Hexagonal Rh3GaGe2 from first principles

Rh3GaGe2 was built from Co3GaGe2 (P6/mmm; itself a constructed crystal) by replacing Co by Rh.

We optimised the atoms and lattice with plane-wave PBEsol in our DFT code, keeping the symmetry. We then ran the hybrid HSE06 (our DFT code) and the hybrid HSE03 (our DFT code) on the result. For comparison we relaxed it with the machine-learned potential MACE-MPA-0.

Computing times, on virtual CPUs of a shared AMD EPYC server
Method | k-points | One run
PBEsol (our DFT code) | 9×9×10 | 27 s on 1 CPU
r2SCAN (GPAW) | 9×9×10 | not given
HSE06 (our DFT code) | 7×7×8 | 1.7 min on 6 CPUs
HSE03 (our DFT code) | 7×7×8 | 1.7 min on 6 CPUs
MACE-MPA-0 | n/a | under 1 s on 1 CPU
One run is the wall time to compute the 6-atom cell from scratch, at fixed geometry with those k-points, plus any analysis of its bands, orbitals and charges, which differs between methods.

A machine-learned potential finds that this structure, once disturbed, distorts and gains at least 20 meV per atom. HSE06 tends to make a metal's bands too wide and its moments too large, so a GGA is often nearer to measurement. HSE03 tends to make a metal's bands too wide and its moments too large, so a GGA is often nearer to measurement. HSE03 is the screened hybrid HSE with about the range that was first printed for it, which is shorter than HSE06's. The density of states is a broadened average over interpolated bands, and can be 20% or more from the value at the Fermi level itself.

Formation energy (eV/atom): PBEsol gives −0.481, MACE-MPA-0 gives −0.452
Volume per atom (Å³): PBEsol gives 16.33, MACE-MPA-0 gives 16.84
Bulk modulus (GPa): PBEsol gives 173, MACE-MPA-0 gives 153
Density of states at E_F (states/eV per atom): PBEsol gives 0.40, HSE06 gives 0.29, HSE03 gives 0.30
Shear modulus (GPa): PBEsol gives 82, MACE-MPA-0 gives 68
Debye temperature from elasticity (K): PBEsol gives 399, MACE-MPA-0 gives 365
Highest phonon at Γ (cm⁻¹): PBEsol gives 304, MACE-MPA-0 gives 246

It has no band gap in PBEsol. It has none in HSE06 or HSE03 either.

At 0 K, PBEsol finds it unstable, with imaginary vibration at the zone centre (down to 118i cm⁻¹).

The crystal is hexagonal (P6/mmm). Its primitive cell in extended XYZ format, in Å:
6
Lattice="5.4023 0 0 -2.7012 4.6785 0 0 0 3.8763" pbc="T T T"
Rh 2.701 0 0
Rh 1.351 2.339 0
Rh -1.351 2.339 0
Ga 0 0 0
Ge 0 3.119 1.938
Ge 2.701 1.56 1.938